Relaxed point defects in TiGa2Zn (P4/mmm)

Each is one defect in a periodic cell, named by the atoms that it adds and removes. Nearby atoms may have rearranged, and its site needn't be the most stable one. Unless it was free, the lattice is the bulk crystal's, which may come from another functional.

One interstitial H atom (Ga16HTi8Zn8), relaxed in r2SCAN with the lattice free:
33
Lattice="7.8017 0.0001 0 3.9008 -3.9008 -7.8722 -15.6032 15.6032 15.7443" pbc="T T T"
Ga 1.923 -0.025 -3.949
Ga 5.832 -0.025 -3.949
Ti 3.877 -0.025 -2.067
Ti 7.778 -0.025 -2.019
Ga 1.932 1.93 -1.874
Ga 5.823 1.93 -1.873
Zn -0.023 2.043 -0.019
Zn 3.877 1.955 -0.019
Zn -2.003 3.876 -0.019
Zn 1.957 3.876 -0.019
Ga 1.932 1.93 1.836
Ga 5.823 1.93 1.836
Ti -0.023 3.876 2.029
Ti 3.878 3.876 2.031
Ga -3.924 5.822 3.923
Ga -0.023 5.83 3.911
Ga -5.879 7.776 3.911
Ga -1.969 7.777 3.911
Ti -3.924 7.776 5.805
Ti -0.023 7.777 5.803
Ga -5.879 9.722 5.999
Ga -1.969 9.722 5.999
Zn -3.924 9.609 7.853
Zn -7.825 9.697 7.853
Zn -9.657 11.677 7.853
Zn -5.992 11.677 7.853
Ga -5.879 9.722 9.708
Ga -1.969 9.722 9.708
Ti -7.825 11.677 9.902
Ti -3.924 11.677 9.854
Ga -11.726 13.623 11.784
Ga -7.825 13.632 11.795
H -7.817 15.586 15.725
